Relaxed structures: P4/mmm TiAl(001) on P42/mnm IrO2(110)

5 cells of TiAl(001) on 2 of IrO2(110), with [2-10] along [001]; the film is strained by +0.8% and +0.7% in the plane and −0.7% along its normal. The learned potential PET-MAD placed the film on the substrate, for up to three pairs of terminations. DFT then relaxed up to 6 Å on each side of the interface, with the rest of the substrate held and the rest of the film rigid, and the same atoms of each slab alone.

The interface (15 Al, 16 Ir, 32 O and 15 Ti atoms), relaxed in r2SCAN+rVV10:
78
Lattice="6.3177 0 0 0 6.3217 0 0 0 36" pbc="T T F"
O 0 0.019 6.501
O 3.158 0.019 6.501
Ir 1.58 0.017 7.649
Ir 4.739 0.017 7.649
O 1.579 1.975 7.614
O 4.738 1.975 7.614
O 1.58 4.38 7.609
O 4.739 4.38 7.609
Ir 0 3.179 7.734
Ir 3.159 3.179 7.734
O 3.158 0.012 8.9
O 6.317 0.012 8.9
O 0 3.142 9.651
O 3.158 3.142 9.651
O 1.579 1.211 10.846
O 4.738 1.211 10.846
Ir 1.579 3.159 10.849
Ir 4.738 3.159 10.849
O 1.58 5.105 10.838
O 4.739 5.105 10.838
Ir 0 6.32 10.844
Ir 3.159 6.32 10.844
O 0 3.161 12.069
O 3.159 3.161 12.069
O 0 0 12.812
O 3.159 0 12.812
Ir 1.582 0.004 14.034
O 1.571 1.949 14.02
O 4.736 1.947 14.03
Ir 3.155 3.161 14.01
Ir 6.314 3.168 14.012
O 1.578 4.379 14.015
O 4.731 4.376 14.009
Ir 4.736 6.32 14.024
O 3.17 6.291 15.243
O 6.307 6.303 15.235
O 3.157 3.161 15.973
O 6.307 3.285 15.972
O 1.558 1.181 16.945
Ir 1.569 3.137 17.166
Ir 4.728 3.201 17.163
Ir 3.108 0.032 17.415
Ir 6.302 0.034 17.363
O 4.709 5.159 17.445
O 4.725 1.264 17.512
O 1.555 5.114 17.581
O 3.172 3.057 18.481
O 0.002 3.329 18.565
Ti 5.934 1.571 19.347
Ti 4.825 4.9 19.377
Ti 3.451 1.316 19.538
Ti 1.396 5.965 19.475
Ti 1.74 3.492 19.688
Al 5.341 0.323 21.633
Al 1.526 1.574 21.605
Al 4.146 2.934 21.621
Al 2.907 5.406 21.615
Al 0.243 4.25 21.715
Ti 3.472 1.008 23.677
Ti 5.992 2.256 23.689
Ti 2.193 3.52 23.652
Ti 4.727 4.793 23.673
Ti 0.954 6.077 23.709
Al 5.362 0.369 25.674
Al 1.572 1.633 25.674
Al 4.099 2.897 25.674
Al 0.308 4.162 25.674
Al 2.835 5.426 25.674
Ti 3.467 1 27.691
Ti 5.994 2.264 27.691
Ti 2.204 3.529 27.691
Ti 4.731 4.793 27.691
Ti 0.94 6.058 27.691
Al 5.362 0.368 29.579
Al 1.571 1.632 29.579
Al 4.098 2.897 29.579
Al 0.308 4.161 29.579
Al 2.835 5.425 29.579

The strained slab of P4/mmm TiAl(001) alone (15 Al and 15 Ti atoms), relaxed in r2SCAN+rVV10:
30
Lattice="6.3177 0 0 0 6.3217 0 0 0 23.04" pbc="T T F"
Ti 3.412 0.834 6.577
Ti 5.939 2.1 6.577
Ti 2.148 3.364 6.577
Ti 4.676 4.627 6.578
Ti 0.886 5.891 6.577
Al 5.308 0.203 8.493
Al 1.517 1.467 8.493
Al 4.044 2.731 8.494
Al 0.253 3.996 8.494
Al 2.781 5.26 8.494
Ti 3.412 0.835 10.52
Ti 5.939 2.099 10.52
Ti 2.149 3.363 10.52
Ti 4.676 4.628 10.52
Ti 0.885 5.892 10.52
Al 5.308 0.203 12.514
Al 1.517 1.467 12.514
Al 4.044 2.731 12.514
Al 0.254 3.996 12.514
Al 2.781 5.26 12.514
Ti 3.413 0.834 14.531
Ti 5.94 2.099 14.531
Ti 2.149 3.363 14.531
Ti 4.676 4.627 14.531
Ti 0.886 5.892 14.531
Al 5.308 0.202 16.419
Al 1.517 1.466 16.419
Al 4.044 2.731 16.419
Al 0.254 3.995 16.419
Al 2.78 5.259 16.419
